Relaxed point defects in Ga3Li3As4O12 (I-43d)

Each is one defect in a periodic cell, named by the atoms that it adds and removes. Nearby atoms may have rearranged, and its site needn't be the most stable one. Unless it was free, the lattice is the bulk crystal's, which may come from another functional.

One Ga vacancy (As16Ga11Li12O48, net moment 3 μB), relaxed in r2SCAN:
87
Lattice="0 0 -11.0428 0 11.0428 0 11.0428 11.0428 -11.0428" pbc="T T T"
Ga 11.04 19.366 -20.662
O 9.59 20.038 -19.748
Li 9.662 11.043 -19.325
O 9.59 13.09 -18.902
O 7.885 15.129 -18.664
As 8.863 18.777 -18.726
O 7.575 8.734 -18
Ga 11.04 13.762 -17.988
O 9.735 10.619 -17.278
O 10.371 15.156 -16.974
Ga 8.285 9.706 -16.606
Li 8.278 15.116 -16.558
O 6.16 15.073 -16.177
As 10.462 11.642 -16.016
O 6.972 10.782 -15.906
O 10.637 17.201 -15.235
O 8.953 19.735 -15.212
Ga 5.508 13.73 -15.11
As 7.695 18.724 -14.458
O 8.688 15.132 -14.44
O 6.93 13.122 -14.114
O 4.115 14.45 -14.125
Li 4.141 5.521 -13.803
Li 6.965 11.043 -13.803
Ga 9.662 16.564 -13.803
O 4.115 7.636 -13.482
O 6.93 8.963 -13.493
O 2.269 9.57 -13.204
O 8.688 17.996 -13.167
As 3.338 13.182 -13.139
As 7.695 14.405 -13.149
Ga 5.508 8.356 -12.497
O 8.953 13.393 -12.395
O 10.637 15.927 -12.372
O 2.122 3.147 -12.313
O 4.167 5.2 -11.689
O 4.747 9.859 -11.73
O 6.972 11.304 -11.701
As 10.462 21.486 -11.591
O 6.16 7.012 -11.429
Li 2.738 9.627 -11.168
Ga 2.774 4.215 -10.969
Ga 8.285 12.38 -11.001
Li 8.278 18.013 -11.049
O 0.708 9.718 -10.591
As 5.678 10.805 -10.572
O 10.371 17.973 -10.633
O 1.353 5.211 -10.362
As 4.944 6.186 -10.421
O 9.735 11.466 -10.329
O 4.792 12.189 -10.252
O 6.013 15.965 -9.755
Li 5.544 13.928 -9.698
O 7.575 13.352 -9.607
O 3.535 14.491 -9.466
O 3.49 9.073 -9.428
As 8.863 14.351 -8.881
O 7.885 18 -8.943
O 1.31 7.624 -8.543
As 2.604 13.332 -8.52
Li 1.317 5.521 -8.282
Ga 6.941 16.564 -8.282
O 1.31 3.419 -8.021
As 2.604 8.753 -8.044
O 3.535 7.594 -7.098
O 3.49 13.013 -7.136
Li 5.544 8.157 -6.866
O 6.013 6.121 -6.809
O 4.792 9.897 -6.312
O 1.353 5.832 -6.203
As 4.944 15.899 -6.143
O 0.708 1.325 -5.973
As 5.678 11.28 -5.992
Ga 2.774 6.828 -5.595
Li 2.738 12.459 -5.396
As 0.587 4.867 -4.92
O 4.167 5.843 -4.875
O 4.747 12.227 -4.834
O 2.122 7.895 -4.252
Li 0.004 8.276 -4.209
O 0.397 10.381 -4.196
As 3.338 8.903 -3.426
O 2.269 12.515 -3.36
Ga 1.341 11.043 -2.761
O 0.397 0.661 -1.325
Li 0.004 2.767 -1.312
As 0.587 6.176 -0.601
